Relaxed crystal structures

Ce3NpO8 (R-3m), relaxed in r2SCAN:
{"group": "R-3m", "cell": {"a": 3.845, "c": 37.599}, "sites": [["Ce", "3a", 0, 0, 0], ["Ce", "6c", 0, 0, 0.2498], ["Np", "3b", 0, 0, 0.5], ["O", "6c", 0, 0, 0.0627], ["O", "6c", 0, 0, 0.1868], ["O", "6c", 0, 0, 0.3125], ["O", "6c", 0, 0, 0.4383]]}

Th3NpO8 (R-3m), relaxed in r2SCAN:
{"group": "R-3m", "cell": {"a": 3.936, "c": 38.445}, "sites": [["Th", "3a", 0, 0, 0], ["Th", "6c", 0, 0, 0.2486], ["Np", "3b", 0, 0, 0.5], ["O", "6c", 0, 0, 0.0635], ["O", "6c", 0, 0, 0.1861], ["O", "6c", 0, 0, 0.3121], ["O", "6c", 0, 0, 0.4395]]}

Th3UO8 (R-3m), relaxed in r2SCAN:
{"group": "R-3m", "cell": {"a": 3.933, "c": 38.67}, "sites": [["Th", "3a", 0, 0, 0], ["Th", "6c", 0, 0, 0.2491], ["U", "3b", 0, 0, 0.5], ["O", "6c", 0, 0, 0.0631], ["O", "6c", 0, 0, 0.1864], ["O", "6c", 0, 0, 0.3122], ["O", "6c", 0, 0, 0.4387]]}

Th3UO8 (R-3m), relaxed in r2SCAN+U:
{"group": "R-3m", "cell": {"a": 3.936, "c": 38.691}, "sites": [["Th", "3a", 0, 0, 0], ["Th", "6c", 0, 0, 0.2492], ["U", "3b", 0, 0, 0.5], ["O", "6c", 0, 0, 0.063], ["O", "6c", 0, 0, 0.1866], ["O", "6c", 0, 0, 0.3122], ["O", "6c", 0, 0, 0.4386]]}

Th3PaO8 (I4/mmm), relaxed in r2SCAN:
{"group": "I4/mmm", "cell": {"a": 5.578, "c": 11.159}, "sites": [["Pa", "2a", 0, 0, 0], ["Th", "2b", 0, 0, 0.5], ["Th", "4d", 0, 0.5, 0.25], ["O", "16m", 0.2479, 0.2479, 0.1243]]}

CeTh3O8 (I4/mmm), relaxed in r2SCAN:
{"group": "I4/mmm", "cell": {"a": 5.563, "c": 11.126}, "sites": [["Ce", "2a", 0, 0, 0], ["Th", "2b", 0, 0, 0.5], ["Th", "4d", 0, 0.5, 0.25], ["O", "16m", 0.2477, 0.2477, 0.124]]}

Th3HfO8 (I-42m), relaxed in r2SCAN:
{"group": "I-42m", "cell": {"a": 5.518, "c": 11.16}, "sites": [["Hf", "2a", 0, 0, 0], ["Th", "2b", 0, 0, 0.5], ["Th", "4d", 0, 0.5, 0.25], ["O", "8i", 0.2151, 0.2151, 0.1035], ["O", "8i", 0.2787, 0.2787, 0.8587]]}

Th3PaO8 (R-3m), relaxed in HSE06:
{"group": "R-3m", "cell": {"a": 3.937, "c": 38.409}, "sites": [["Th", "3a", 0, 0, 0], ["Th", "6c", 0, 0, 0.2492], ["Pa", "3b", 0, 0, 0.5], ["O", "6c", 0, 0, 0.0631], ["O", "6c", 0, 0, 0.1867], ["O", "6c", 0, 0, 0.3123], ["O", "6c", 0, 0, 0.4385]]}

Th3PaO8 (Pm-3m), relaxed in r2SCAN:
{"group": "Pm-3m", "cell": {"a": 5.577}, "sites": [["Th", "3c", 0, 0.5, 0.5], ["Pa", "1a", 0, 0, 0], ["O", "8g", 0.248, 0.248, 0.248]]}
